Relaxed structures: Im-3m K(110) on P63/m LaBr3(10-10)

5 cells of K(110) on 3 of LaBr3(10-10), with [1-1-3] along [1-213]; the film is strained by +4.3% and +4.2% in the plane and −2.6% along its normal. The learned potential PET-MAD placed the film on the substrate, for up to three pairs of terminations. DFT then relaxed up to 6 Å on each side of the interface, with the rest of the substrate held and the rest of the film rigid, and the same atoms of each slab alone.

The interface (Br54K20La18), relaxed in r2SCAN+rVV10:
92
Lattice="4.5152 7.973 0 -9.0303 7.973 0 0 0 46.08" pbc="T T F"
Br -3.385 4.936 6.993
Br 1.13 4.936 6.993
Br -3.385 12.909 6.993
Br -7.9 9.798 8.461
Br -3.385 9.798 8.461
Br 1.13 9.798 8.461
La -1.125 4.005 8.775
La -5.64 11.977 8.775
La -1.125 11.977 8.775
Br -5.64 7.08 9.07
Br -1.125 7.08 9.07
Br 3.391 7.08 9.07
Br -3.386 4.815 10.731
Br 1.129 4.815 10.731
Br -3.386 12.788 10.731
La -7.902 7.946 11.01
La -3.387 7.946 11.01
La 1.128 7.946 11.01
Br -1.13 2.066 11.249
Br -5.645 10.039 11.249
Br -1.13 10.039 11.249
Br -5.644 6.712 12.717
Br -1.129 6.712 12.717
Br 3.386 6.712 12.717
Br -7.901 9.234 13.908
Br -3.386 9.234 13.908
Br 1.129 9.234 13.908
Br -3.386 5.865 15.375
Br 1.129 5.865 15.375
Br -3.386 13.838 15.375
La -5.644 7.973 15.614
La -1.129 7.973 15.614
La 3.386 7.973 15.614
Br -1.129 3.139 15.97
Br -5.644 11.113 15.97
Br -1.129 11.113 15.97
Br -7.901 8.82 17.56
Br -3.386 8.82 17.56
Br 1.129 8.82 17.56
La -3.386 3.986 17.916
La 1.129 3.986 17.916
La -3.386 11.96 17.916
Br -5.644 6.095 18.155
Br -1.129 6.095 18.155
Br 3.386 6.095 18.155
Br -1.129 2.725 19.622
Br -5.644 10.698 19.622
Br -1.129 10.698 19.622
Br -3.386 5.248 20.813
Br 1.129 5.248 20.813
Br -3.386 13.221 20.813
Br -7.896 9.854 22.302
Br -3.389 9.851 22.307
Br 1.119 9.862 22.285
La -1.134 3.977 22.473
La -5.639 11.956 22.458
La -1.133 11.964 22.478
Br -5.65 7.117 22.803
Br -1.147 7.11 22.787
Br 3.4 7.12 22.755
Br 1.14 4.844 24.448
Br -3.387 4.834 24.532
Br -3.406 12.824 24.501
La 1.156 7.917 24.604
La -7.934 7.926 24.666
La -3.397 7.907 24.664
Br -1.127 2.154 25.266
Br -5.642 10.133 25.276
Br -1.143 10.106 25.26
Br -1.034 6.849 26.703
Br 3.294 6.824 26.733
Br -5.687 6.854 26.701
K 1.127 4.025 27.539
K -3.341 11.476 27.474
K -3.356 4.838 27.86
K 1.009 8.526 28.695
K -7.933 7.58 28.986
K -5.481 9.482 31.73
K -1.124 2.765 31.78
K -1.286 12.203 31.769
K 2.951 5.846 31.929
K -1.57 7.345 31.854
K 0.926 4.329 35.507
K -3.589 5.923 35.507
K -8.105 7.518 35.507
K 0.926 9.112 35.507
K -3.589 10.707 35.507
K -1.331 2.733 39.154
K 3.185 5.922 39.154
K -1.331 7.516 39.154
K -5.846 9.111 39.154
K -1.331 12.3 39.154

The strained slab of Im-3m K(110) alone (K20), relaxed in r2SCAN+rVV10:
20
Lattice="4.5152 7.973 0 -9.0303 7.973 0 0 0 24" pbc="T T F"
K -3.432 10.498 6.542
K 1.091 4.131 6.568
K -3.42 5.728 6.559
K -7.952 7.331 6.564
K 1.102 8.914 6.552
K -1.363 2.764 10.198
K 3.164 5.945 10.189
K -1.352 7.556 10.183
K -5.868 9.143 10.182
K -1.359 12.339 10.171
K 0.907 4.328 13.811
K -3.608 5.922 13.811
K -8.123 7.517 13.811
K 0.907 9.111 13.811
K -3.608 10.706 13.811
K -1.349 2.732 17.458
K 3.166 5.921 17.458
K -1.349 7.516 17.458
K -5.864 9.11 17.458
K -1.349 12.299 17.458
